Relaxed point defects in MgAl4GeN6 (Pmn21)

Each is one defect in a periodic cell, named by the atoms that it adds and removes. Nearby atoms may have rearranged, and its site needn't be the most stable one. Unless it was free, the lattice is the bulk crystal's, which may come from another functional.

One N vacancy (Al64Ge16Mg16N95, charge -2, atomic moments summing to 0.4 μB), relaxed in r2SCAN:
191
Lattice="-6.3225 0 10.0875 -6.3225 0 -10.0875 0 -16.2828 0" pbc="T T T"
Ge -6.323 -14.478 -10.059
Al -6.323 -9.052 -10.075
Ge -6.323 -3.692 -10.058
N -6.323 -14.603 -8.196
N -6.323 -9.051 -8.17
N -6.323 -3.78 -8.185
Mg -6.323 -1.814 -7.573
Al -7.908 -15.397 -7.54
Al -4.738 -15.397 -7.54
Al -6.323 -7.258 -7.547
Al -7.894 -4.585 -7.547
Al -4.751 -4.585 -7.547
Mg -6.324 -12.656 -7.324
N -7.818 -15.552 -5.705
N -4.829 -15.552 -5.706
N -7.963 -9.804 -5.663
N -4.682 -9.804 -5.662
N -7.818 -4.632 -5.665
N -4.828 -4.632 -5.665
N -6.323 -7.27 -5.638
N -6.324 -1.929 -5.492
Mg -9.4 -14.429 -5.101
Ge -6.323 -14.379 -5.147
Mg -3.247 -14.429 -5.101
Al -7.793 -11.662 -5.096
Al -4.852 -11.661 -5.094
Al -6.323 -9.085 -5.062
Al -7.892 -6.399 -5.037
Al -4.754 -6.399 -5.037
Ge -6.323 -3.727 -5.012
Al -7.896 -0.946 -5.035
Al -4.752 -0.946 -5.035
N -6.323 -14.639 -3.176
N -7.987 -11.668 -3.168
N -4.657 -11.666 -3.166
N -8.013 -0.888 -3.156
N -4.634 -0.887 -3.157
N -9.497 -9.008 -3.118
N -6.323 -9.048 -3.133
N -3.148 -9.008 -3.118
N -7.917 -6.375 -3.122
N -4.729 -6.375 -3.122
N -6.323 -3.798 -3.135
N -9.484 -14.411 -2.994
N -3.162 -14.41 -2.993
N -9.488 -3.643 -2.973
N -3.158 -3.642 -2.973
Al -7.898 -15.383 -2.554
Al -4.748 -15.383 -2.554
Mg -6.322 -12.682 -2.597
Al -11.051 -15.373 -2.529
Al -1.596 -15.373 -2.529
Ge -9.476 -12.583 -2.528
Ge -3.169 -12.582 -2.526
Al -11.053 -9.908 -2.512
Al -7.915 -9.91 -2.54
Al -4.729 -9.909 -2.539
Al -1.592 -9.908 -2.512
Al -6.323 -7.256 -2.523
Al -9.488 -7.24 -2.514
Al -3.158 -7.239 -2.514
Al -7.897 -4.588 -2.503
Al -4.749 -4.588 -2.503
Ge -9.486 -1.797 -2.51
Mg -6.323 -1.831 -2.549
Ge -3.161 -1.797 -2.51
N -11.179 -15.423 -0.65
N -7.801 -15.428 -0.655
N -4.845 -15.428 -0.655
N -1.467 -15.423 -0.65
N -9.491 -12.499 -0.642
N -3.155 -12.5 -0.641
N -11.078 -9.916 -0.604
N -7.895 -9.91 -0.62
N -4.751 -9.909 -0.62
N -1.568 -9.916 -0.604
N -6.323 -7.265 -0.605
N -9.486 -7.23 -0.601
N -3.16 -7.229 -0.601
N -11.158 -4.617 -0.621
N -7.815 -4.615 -0.621
N -4.831 -4.616 -0.621
N -1.489 -4.616 -0.621
N -9.487 -1.675 -0.64
N -3.159 -1.675 -0.641
N -6.323 -12.654 -0.477
N -6.323 -1.876 -0.455
Mg -9.488 -14.454 -0.04
Ge -6.323 -14.493 -0.01
Mg -3.158 -14.454 -0.04
Al -11.068 -11.716 0.02
Al -7.917 -11.707 -0.007
Al -4.729 -11.707 -0.006
Al -1.578 -11.716 0.019
Al -9.484 -9.047 0.001
Al -6.323 -9.05 -0.01
Al -3.162 -9.046 0.001
Al -11.08 -6.385 0.014
Al -7.89 -6.385 0.009
Al -4.756 -6.385 0.009
Al -1.566 -6.385 0.014
Ge -6.323 -3.695 0.026
Mg -9.487 -3.626 -0.026
Mg -3.159 -3.626 -0.026
Al -11.076 -0.898 -0.004
Al -7.899 -0.896 0
Al -4.747 -0.896 0
Al -1.57 -0.898 -0.004
N -6.323 -14.621 1.87
N -10.997 -11.679 1.897
N -7.996 -11.666 1.877
N -4.65 -11.666 1.877
N -1.65 -11.678 1.896
N -9.479 -9.013 1.907
N -6.323 -9.047 1.906
N -3.167 -9.013 1.907
N -11.057 -6.374 1.922
N -7.911 -6.368 1.917
N -4.735 -6.368 1.918
N -1.59 -6.374 1.922
N -6.323 -3.775 1.9
N -10.957 -0.877 1.86
N -8.017 -0.858 1.879
N -4.629 -0.858 1.879
N -1.69 -0.877 1.86
N -9.49 -14.406 2.051
N -3.156 -14.406 2.051
N -9.485 -3.641 2.06
N -3.161 -3.642 2.06
Al -7.924 -15.37 2.524
Al -4.722 -15.37 2.524
Mg -6.323 -12.656 2.481
Al -11.05 -9.907 2.541
Al -7.917 -9.905 2.521
Al -4.729 -9.905 2.52
Al -1.596 -9.907 2.54
Al -9.482 -7.243 2.529
Al -6.323 -7.247 2.527
Al -3.164 -7.243 2.529
Al -7.894 -4.579 2.537
Al -4.752 -4.579 2.537
Ge -9.489 -1.796 2.536
Mg -6.323 -1.811 2.493
Ge -3.157 -1.797 2.535
Ge -9.497 -12.579 2.554
Ge -3.149 -12.579 2.554
N -7.812 -15.406 4.401
N -4.835 -15.407 4.401
N -9.471 -12.457 4.409
N -3.176 -12.457 4.409
N -7.877 -9.89 4.431
N -4.769 -9.89 4.431
N -6.323 -7.254 4.443
N -9.461 -7.2 4.442
N -3.185 -7.201 4.442
N -7.805 -4.604 4.418
N -4.841 -4.605 4.418
N -9.468 -1.712 4.406
N -3.179 -1.713 4.406
N -6.323 -12.643 4.576
N -6.323 -1.855 4.585
Ge -6.323 -14.482 5.043
Al -7.914 -11.686 5.046
Al -4.732 -11.686 5.046
Al -6.323 -9.033 5.048
Mg -9.483 -3.645 5.022
Mg -3.164 -3.646 5.022
Al -7.908 -0.887 5.042
Al -4.739 -0.887 5.042
Al -9.455 -9.011 5.051
Al -3.191 -9.012 5.051
Al -7.882 -6.366 5.054
Al -4.765 -6.366 5.054
Ge -6.323 -3.674 5.065
N -6.323 -14.621 6.914
N -7.987 -11.663 6.93
N -4.658 -11.663 6.93
N -6.323 -3.773 6.942
N -8.015 -0.86 6.921
N -4.631 -0.86 6.921
N -6.323 -9.046 6.964
N -7.908 -6.366 6.966
N -4.738 -6.366 6.967
Mg -6.323 -12.662 7.519
Mg -6.323 -1.812 7.528
Al -6.323 -7.248 7.577
Al -7.89 -4.579 7.584
Al -4.756 -4.579 7.584
N -6.323 -7.27 9.49
N -6.323 -12.656 9.598
N -6.323 -1.878 9.613

One N vacancy (Al64Ge16Mg16N95, atomic moments summing to 0.5 μB), loosely relaxed in r2SCAN:
191
Lattice="-6.3225 0 10.0875 -6.3225 0 -10.0875 0 -16.2828 0" pbc="T T T"
Ge -6.324 -3.693 -10.069
N -6.296 -14.605 -8.201
N -6.379 -8.987 -8.184
N -6.325 -3.779 -8.195
Mg -6.237 -12.611 -7.652
Al -7.897 -15.368 -7.563
Al -4.796 -9.853 -7.618
Al -6.343 -7.205 -7.558
Al -7.901 -4.567 -7.555
Al -4.751 -4.574 -7.556
Mg -6.32 -1.825 -7.595
N -7.786 -15.417 -5.69
N -4.844 -15.431 -5.688
N -7.9 -9.911 -5.655
N -4.763 -9.932 -5.698
N -7.815 -4.61 -5.673
N -4.832 -4.613 -5.673
N -6.326 -7.262 -5.647
N -6.307 -12.64 -5.541
N -6.319 -1.874 -5.506
Ge -6.309 -14.481 -5.051
Al -6.328 -9.046 -5.056
Al -7.905 -11.704 -5.046
Al -4.715 -11.716 -5.037
Al -7.894 -6.377 -5.038
Al -4.758 -6.38 -5.039
Ge -6.323 -3.695 -5.023
Al -7.886 -0.895 -5.044
Al -4.745 -0.904 -5.042
N -6.316 -14.606 -3.176
N -7.992 -11.675 -3.154
N -4.654 -11.671 -3.152
N -6.322 -3.779 -3.15
N -8.007 -0.853 -3.169
N -4.629 -0.858 -3.167
N -6.32 -9.054 -3.14
N -9.48 -9.012 -3.132
N -3.17 -9.02 -3.138
N -7.913 -6.367 -3.129
N -4.734 -6.369 -3.129
N -9.479 -14.401 -2.975
N -3.154 -14.412 -2.982
N -9.482 -3.628 -2.986
N -3.162 -3.629 -2.985
Mg -6.318 -1.822 -2.557
Al -11.047 -15.381 -2.515
Al -7.904 -15.375 -2.522
Al -4.729 -15.378 -2.527
Al -1.583 -15.381 -2.521
Mg -6.323 -12.657 -2.543
Ge -9.489 -12.58 -2.492
Ge -3.158 -12.588 -2.506
Al -7.915 -9.904 -2.526
Al -4.732 -9.906 -2.518
Al -1.599 -9.902 -2.524
Al -9.484 -7.234 -2.525
Al -6.324 -7.247 -2.522
Al -3.164 -7.241 -2.526
Al -7.893 -4.577 -2.512
Al -4.751 -4.578 -2.512
Ge -9.477 -1.79 -2.515
Ge -3.158 -1.792 -2.513
N -11.163 -15.425 -0.642
N -7.788 -15.425 -0.648
N -4.847 -15.42 -0.65
N -1.462 -15.416 -0.643
N -9.511 -12.486 -0.603
N -3.159 -12.5 -0.628
N -11.077 -9.871 -0.631
N -7.899 -9.915 -0.613
N -4.758 -9.915 -0.607
N -1.577 -9.908 -0.611
N -6.326 -7.271 -0.606
N -9.485 -7.221 -0.61
N -3.166 -7.232 -0.61
N -11.154 -4.608 -0.63
N -7.812 -4.612 -0.63
N -4.83 -4.615 -0.63
N -1.495 -4.606 -0.632
N -9.477 -1.667 -0.645
N -3.155 -1.66 -0.643
N -6.334 -12.651 -0.451
N -6.314 -1.875 -0.468
Ge -12.63 -14.499 0.019
Mg -9.474 -14.461 -0.011
Ge -6.319 -14.493 0.014
Mg -3.157 -14.458 -0.034
Al -7.927 -11.702 0.03
Al -4.736 -11.706 0.013
Al -1.597 -11.691 0.023
Al -11.071 -11.638 0.004
Al -9.481 -9.024 -0.015
Al -6.33 -9.049 0.002
Al -3.171 -9.036 0.004
Al -0.017 -9.023 -0.007
Al -11.083 -6.374 0.001
Al -7.89 -6.379 0.002
Al -4.76 -6.383 0.002
Al -1.577 -6.372 0.001
Ge -6.32 -3.696 0.018
Mg -9.482 -3.624 -0.032
Mg -3.163 -3.619 -0.034
Al -11.067 -0.906 0.002
Al -7.885 -0.905 0.002
Al -4.747 -0.898 0
Al -1.564 -0.898 0.001
N -6.307 -14.626 1.882
N -8.054 -11.69 1.902
N -4.66 -11.68 1.896
N -1.661 -11.667 1.902
N -6.344 -9.067 1.916
N -9.509 -9.029 1.901
N -3.18 -9.015 1.917
N -11.062 -6.363 1.913
N -7.92 -6.38 1.913
N -4.743 -6.374 1.914
N -1.61 -6.35 1.912
N -6.323 -3.789 1.891
N -10.953 -0.88 1.876
N -7.99 -0.889 1.877
N -4.626 -0.856 1.876
N -1.68 -0.85 1.876
N -9.44 -14.501 2.066
N -3.149 -14.407 2.056
N -9.482 -3.637 2.059
N -3.165 -3.623 2.058
Al -11.031 -15.402 2.524
Al -7.881 -15.414 2.534
Al -4.717 -15.379 2.527
Mg -6.358 -12.664 2.486
Ge -9.601 -12.641 2.528
Ge -3.158 -12.589 2.545
Al -7.945 -9.929 2.526
Al -4.743 -9.911 2.526
Al -1.611 -9.893 2.524
Al -6.331 -7.256 2.524
Al -9.496 -7.241 2.518
Al -3.171 -7.236 2.522
Al -7.895 -4.586 2.53
Al -4.752 -4.582 2.53
Ge -9.474 -1.8 2.529
Mg -6.305 -1.837 2.493
Ge -3.154 -1.785 2.529
N -7.77 -15.439 4.41
N -4.837 -15.422 4.404
N -9.472 -12.526 4.443
N -3.158 -12.503 4.417
N -7.9 -9.92 4.435
N -4.756 -9.914 4.438
N -6.326 -7.27 4.438
N -9.492 -7.239 4.431
N -3.163 -7.23 4.436
N -7.814 -4.617 4.413
N -4.829 -4.616 4.413
N -9.476 -1.668 4.401
N -3.153 -1.662 4.399
N -6.316 -12.656 4.58
N -6.312 -1.881 4.583
Mg -9.467 -14.476 5.003
Mg -3.151 -14.456 5.018
Al -7.91 -11.716 5.049
Al -9.49 -9.049 5.031
Al -6.331 -9.047 5.038
Al -3.165 -9.036 5.042
Al -7.895 -6.385 5.044
Al -4.759 -6.383 5.046
Mg -9.483 -3.626 5.01
Mg -3.162 -3.621 5.009
Al -4.744 -0.901 5.046
Ge -6.31 -14.489 5.057
Al -4.732 -11.706 5.05
Ge -6.321 -3.703 5.063
Al -7.883 -0.911 5.05
N -6.313 -14.61 6.933
N -7.983 -11.673 6.943
N -4.655 -11.666 6.938
N -6.323 -3.782 6.936
N -8.005 -0.861 6.925
N -4.627 -0.857 6.922
N -6.33 -9.045 6.953
N -7.919 -6.368 6.954
N -4.734 -6.368 6.957
Al -4.732 -9.89 7.545
Mg -6.316 -1.825 7.532
Mg -6.316 -12.655 7.551
Al -6.327 -7.239 7.564
Al -7.895 -4.578 7.573
Al -4.751 -4.577 7.575
N -6.33 -7.251 9.476
N -6.319 -1.872 9.621
N -6.307 -12.641 9.678

One N vacancy (Al64Ge16Mg16N95, charge +2, atomic moments summing to 0.5 μB), loosely relaxed in r2SCAN:
191
Lattice="-6.3225 0 10.0875 -6.3225 0 -10.0875 0 -16.2828 0" pbc="T T T"
Ge -6.324 -3.698 -10.074
N -6.313 -14.62 -8.218
N -6.33 -9.052 -8.174
N -6.324 -3.785 -8.202
Al -4.742 -15.415 -7.559
Mg -6.373 -12.708 -7.599
Al -6.341 -7.196 -7.556
Al -7.899 -4.569 -7.559
Al -4.751 -4.569 -7.559
Mg -6.325 -1.834 -7.603
Al -4.736 -9.622 -7.457
N -7.784 -15.424 -5.696
N -4.847 -15.427 -5.692
N -7.813 -4.613 -5.679
N -4.831 -4.614 -5.679
N -7.892 -9.908 -5.647
N -4.752 -9.913 -5.639
N -6.322 -7.269 -5.65
N -6.304 -12.645 -5.539
N -6.32 -1.878 -5.515
Ge -6.316 -14.499 -5.039
Mg -3.165 -14.492 -5.047
Al -7.902 -11.697 -5.044
Al -4.741 -11.706 -5.009
Al -9.481 -9.025 -5.04
Al -6.346 -9.028 -5.015
Al -3.141 -9.019 -5.008
Al -7.894 -6.371 -5.036
Al -4.756 -6.372 -5.035
Ge -6.322 -3.697 -5.027
Al -7.888 -0.909 -5.049
Al -4.753 -0.912 -5.043
N -6.318 -14.604 -3.171
N -7.968 -11.671 -3.161
N -6.321 -3.781 -3.156
N -8.006 -0.865 -3.175
N -4.634 -0.856 -3.17
N -4.655 -11.667 -3.142
N -6.32 -9.051 -3.119
N -9.472 -9.009 -3.126
N -3.165 -9.013 -3.113
N -7.909 -6.37 -3.128
N -4.733 -6.37 -3.129
N -9.476 -14.428 -3.003
N -3.16 -14.406 -2.974
N -9.482 -3.633 -2.99
N -3.163 -3.629 -2.989
Ge -9.431 -12.625 -2.553
Mg -6.319 -1.831 -2.557
Al -11.053 -15.4 -2.536
Al -7.899 -15.398 -2.531
Al -4.733 -15.386 -2.517
Al -1.594 -15.397 -2.52
Mg -6.31 -12.663 -2.526
Ge -3.171 -12.591 -2.483
Al -7.91 -9.899 -2.516
Al -4.73 -9.898 -2.5
Al -1.6 -9.895 -2.507
Al -9.479 -7.223 -2.521
Al -6.32 -7.235 -2.511
Al -3.165 -7.228 -2.512
Al -7.891 -4.575 -2.517
Al -4.751 -4.576 -2.514
Ge -9.48 -1.799 -2.524
Ge -3.164 -1.796 -2.518
N -11.166 -15.429 -0.659
N -7.788 -15.425 -0.654
N -9.455 -12.53 -0.653
N -9.48 -1.665 -0.654
N -4.851 -15.42 -0.643
N -1.472 -15.422 -0.644
N -3.161 -12.505 -0.612
N -11.071 -9.895 -0.615
N -7.898 -9.916 -0.602
N -4.752 -9.915 -0.595
N -1.571 -9.913 -0.596
N -6.323 -7.269 -0.599
N -9.483 -7.231 -0.603
N -3.163 -7.232 -0.601
N -11.153 -4.612 -0.635
N -7.812 -4.611 -0.635
N -4.831 -4.614 -0.633
N -1.493 -4.611 -0.635
N -3.162 -1.662 -0.649
Al -11.068 -11.716 -0.49
N -6.32 -1.875 -0.468
N -6.325 -12.648 -0.436
Ge -12.636 -14.526 0.003
Mg -9.478 -14.487 -0.046
Ge -6.321 -14.497 0.013
Mg -3.163 -14.467 -0.023
Al -7.908 -11.701 -0.002
Al -4.732 -11.7 0.026
Al -1.608 -11.691 0.024
Al -9.472 -9.024 -0.011
Al -6.32 -9.041 0.007
Al -3.168 -9.028 0.013
Al -0.012 -9.034 -0.009
Al -11.078 -6.372 -0.001
Al -7.885 -6.372 -0.001
Al -4.756 -6.375 0.006
Al -1.573 -6.372 0.001
Ge -6.321 -3.697 0.015
Mg -9.482 -3.624 -0.041
Mg -3.163 -3.622 -0.038
Al -11.071 -0.917 -0.01
Al -7.889 -0.909 -0.009
Al -4.752 -0.905 -0.003
Al -1.571 -0.912 -0.005
N -6.326 -14.61 1.884
N -8.044 -11.662 1.891
N -4.653 -11.669 1.91
N -1.666 -11.668 1.908
N -6.329 -9.059 1.926
N -9.486 -9.014 1.913
N -3.166 -9.015 1.929
N -11.056 -6.373 1.915
N -7.908 -6.368 1.911
N -4.735 -6.371 1.916
N -1.599 -6.366 1.912
N -6.321 -3.78 1.887
N -10.957 -0.87 1.865
N -8.015 -0.861 1.868
N -4.633 -0.856 1.871
N -1.687 -0.86 1.869
N -9.495 -14.434 2.044
N -3.157 -14.405 2.07
N -9.483 -3.633 2.052
N -3.164 -3.627 2.054
Al -7.892 -15.405 2.527
Al -4.733 -15.387 2.522
Al -1.593 -15.394 2.522
Mg -6.319 -12.663 2.504
Al -7.915 -9.888 2.545
Al -4.73 -9.902 2.543
Al -1.612 -9.898 2.539
Al -9.471 -7.196 2.527
Al -6.32 -7.237 2.53
Al -3.168 -7.23 2.527
Al -7.89 -4.57 2.529
Al -4.752 -4.576 2.529
Ge -9.484 -1.8 2.525
Mg -6.319 -1.828 2.483
Ge -3.162 -1.793 2.524
Ge -9.422 -12.664 2.593
Ge -3.172 -12.593 2.565
N -7.801 -15.423 4.395
N -4.854 -15.427 4.395
N -9.491 -12.512 4.439
N -3.162 -12.502 4.444
N -7.9 -9.911 4.444
N -6.324 -7.265 4.442
N -9.485 -7.235 4.436
N -3.162 -7.229 4.44
N -7.816 -4.612 4.409
N -4.831 -4.611 4.411
N -9.485 -1.665 4.393
N -3.159 -1.662 4.392
N -4.752 -9.916 4.464
N -6.328 -12.648 4.61
N -6.324 -1.876 4.573
Ge -6.324 -14.505 5.048
Mg -3.158 -14.48 4.994
Al -6.325 -9.031 5.048
Al -4.755 -6.373 5.049
Mg -9.485 -3.624 5.008
Mg -3.161 -3.622 5.005
Al -7.894 -0.912 5.042
Al -4.752 -0.911 5.037
Al -7.906 -11.687 5.072
Al -4.736 -11.702 5.081
Al -7.887 -6.371 5.051
Ge -6.322 -3.697 5.06
N -6.326 -14.635 6.919
N -8.009 -11.665 6.947
N -6.324 -3.782 6.931
N -8.014 -0.863 6.915
N -4.631 -0.868 6.911
N -4.659 -11.679 7.022
N -6.332 -9.045 6.963
N -7.918 -6.368 6.96
N -4.733 -6.371 6.961
Mg -6.372 -12.697 7.479
Al -4.725 -9.851 7.523
Mg -6.323 -1.83 7.526
Al -6.328 -7.227 7.571
Al -7.897 -4.573 7.572
Al -4.751 -4.574 7.569
N -6.324 -7.266 9.488
N -6.322 -1.876 9.617
N -6.32 -12.653 9.658

One N vacancy (Al64Ge16Mg16N95, charge +3), relaxed in HSE06:
191
Lattice="-6.3225 0 10.0875 -6.3225 0 -10.0875 0 -16.2828 0" pbc="T T T"
Ge -6.325 -3.7 -10.08
N -6.306 -14.628 -8.226
N -6.343 -9.031 -8.178
N -6.325 -3.789 -8.213
Mg -6.502 -12.773 -7.561
Al -6.368 -7.163 -7.567
Al -4.753 -4.569 -7.565
Mg -6.323 -1.841 -7.607
Al -4.751 -15.431 -7.549
Al -4.755 -9.455 -7.411
N -7.775 -15.421 -5.696
N -4.845 -15.425 -5.688
N -6.321 -7.275 -5.66
N -7.81 -4.608 -5.685
N -4.835 -4.613 -5.685
N -7.893 -9.91 -5.646
N -4.752 -9.919 -5.646
N -6.3 -12.654 -5.541
N -6.319 -1.882 -5.515
Ge -6.312 -14.511 -5.029
Mg -3.171 -14.532 -4.991
Al -7.904 -11.691 -5.038
Al -4.75 -11.703 -5.013
Al -9.479 -9.014 -5.044
Al -6.356 -9.024 -5.004
Al -3.138 -9.013 -4.995
Al -7.895 -6.364 -5.042
Al -4.758 -6.367 -5.041
Ge -6.322 -3.701 -5.033
Al -7.886 -0.914 -5.05
Al -4.754 -0.921 -5.042
N -6.315 -14.604 -3.17
N -7.964 -11.67 -3.159
N -4.65 -11.668 -3.151
N -6.32 -3.782 -3.169
N -8.006 -0.867 -3.175
N -4.63 -0.851 -3.169
N -6.321 -9.053 -3.114
N -9.465 -9.003 -3.132
N -3.168 -9.012 -3.108
N -7.907 -6.366 -3.134
N -4.735 -6.37 -3.136
N -9.471 -14.431 -3.003
N -9.482 -3.623 -2.991
N -3.167 -3.618 -2.99
N -3.158 -14.399 -2.947
Ge -9.399 -12.644 -2.551
Mg -6.316 -1.836 -2.559
Al -11.052 -15.41 -2.534
Al -7.893 -15.409 -2.528
Al -4.735 -15.392 -2.501
Al -1.595 -15.41 -2.504
Mg -6.301 -12.664 -2.52
Ge -3.178 -12.587 -2.472
Al -7.911 -9.893 -2.51
Al -4.731 -9.895 -2.496
Al -1.604 -9.884 -2.494
Al -9.477 -7.212 -2.527
Al -6.32 -7.229 -2.511
Al -3.168 -7.221 -2.513
Al -7.891 -4.569 -2.523
Al -4.753 -4.574 -2.52
Ge -9.479 -1.798 -2.526
Ge -3.166 -1.794 -2.518
N -11.168 -15.427 -0.656
N -9.463 -12.528 -0.659
Al -11.091 -11.707 -0.696
N -9.48 -1.662 -0.662
N -3.161 -1.655 -0.656
N -7.783 -15.425 -0.648
N -4.854 -15.415 -0.629
N -1.467 -15.419 -0.633
N -3.164 -12.499 -0.612
N -11.076 -9.883 -0.629
N -7.903 -9.923 -0.591
N -4.755 -9.916 -0.591
N -1.574 -9.908 -0.588
N -6.325 -7.274 -0.6
N -9.484 -7.231 -0.608
N -3.167 -7.231 -0.604
N -11.158 -4.608 -0.638
N -7.809 -4.607 -0.641
N -4.835 -4.611 -0.639
N -1.492 -4.603 -0.641
N -6.316 -1.881 -0.468
N -6.326 -12.654 -0.426
Mg -9.479 -14.487 -0.069
Ge -12.632 -14.523 -0.004
Ge -6.323 -14.5 0.014
Mg -3.161 -14.465 -0.016
Al -7.916 -11.709 -0.018
Al -4.731 -11.695 0.03
Al -1.606 -11.686 0.021
Al -9.481 -9.022 -0.018
Al -6.322 -9.039 0.011
Al -3.173 -9.021 0.018
Al -0.012 -9.025 -0.015
Al -11.082 -6.368 -0.012
Al -7.884 -6.367 -0.011
Al -4.76 -6.37 0.001
Al -1.579 -6.362 -0.01
Ge -6.32 -3.7 0.009
Mg -9.482 -3.625 -0.047
Mg -3.166 -3.619 -0.042
Al -11.071 -0.921 -0.012
Al -7.887 -0.92 -0.017
Al -4.752 -0.908 -0.002
Al -1.569 -0.916 -0.004
N -6.33 -14.604 1.888
N -8.054 -11.671 1.895
N -4.644 -11.656 1.916
N -1.683 -11.657 1.909
N -6.337 -9.065 1.935
N -9.49 -9.014 1.912
N -3.172 -9.009 1.937
N -11.059 -6.381 1.911
N -7.901 -6.362 1.902
N -4.74 -6.368 1.911
N -1.615 -6.35 1.902
N -6.32 -3.783 1.874
N -10.948 -0.87 1.866
N -8.011 -0.888 1.862
N -4.629 -0.852 1.873
N -1.691 -0.865 1.87
N -9.483 -14.449 2.034
N -3.152 -14.389 2.087
N -9.485 -3.629 2.051
N -3.169 -3.613 2.054
Al -7.861 -15.463 2.524
Al -4.727 -15.39 2.524
Al -1.594 -15.411 2.52
Mg -6.261 -12.659 2.515
Al -1.617 -9.884 2.54
Al -9.455 -7.173 2.514
Al -6.319 -7.231 2.524
Al -3.175 -7.219 2.522
Al -7.887 -4.565 2.522
Al -4.754 -4.573 2.524
Al -1.583 -4.556 2.522
Ge -9.485 -1.808 2.525
Mg -6.309 -1.845 2.483
Ge -3.164 -1.79 2.524
Ge -3.18 -12.579 2.576
Al -7.924 -9.874 2.557
Al -4.732 -9.891 2.554
Ge -9.157 -12.821 2.696
N -7.805 -15.42 4.391
N -4.859 -15.424 4.396
N -9.483 -12.526 4.436
N -7.905 -9.917 4.449
N -6.327 -7.265 4.435
N -9.489 -7.242 4.424
N -3.163 -7.225 4.435
N -7.813 -4.608 4.403
N -4.836 -4.607 4.406
N -9.484 -1.661 4.386
N -3.158 -1.655 4.386
N -3.169 -12.497 4.457
N -4.755 -9.924 4.485
N -6.331 -12.654 4.634
N -6.324 -1.879 4.575
Mg -3.156 -14.489 4.993
Al -6.328 -9.022 5.048
Al -7.888 -6.364 5.044
Al -4.758 -6.366 5.043
Mg -9.486 -3.625 5.006
Mg -3.162 -3.621 5.002
Al -7.893 -0.922 5.044
Al -4.752 -0.916 5.038
Ge -6.325 -14.522 5.053
Al -7.896 -11.67 5.108
Al -4.738 -11.7 5.118
Ge -6.324 -3.7 5.056
N -6.328 -14.652 6.913
N -6.325 -3.783 6.92
N -8.02 -0.863 6.916
N -4.627 -0.87 6.912
N -8.022 -11.659 6.962
N -6.343 -9.036 6.958
N -7.924 -6.363 6.952
N -4.734 -6.37 6.955
N -4.664 -11.684 7.113
Mg -6.41 -12.727 7.464
Al -4.727 -9.802 7.516
Mg -6.323 -1.834 7.526
Al -6.334 -7.212 7.566
Al -7.899 -4.566 7.565
Al -4.752 -4.571 7.565
N -6.329 -7.261 9.482
N -6.322 -1.88 9.62
N -6.322 -12.657 9.655
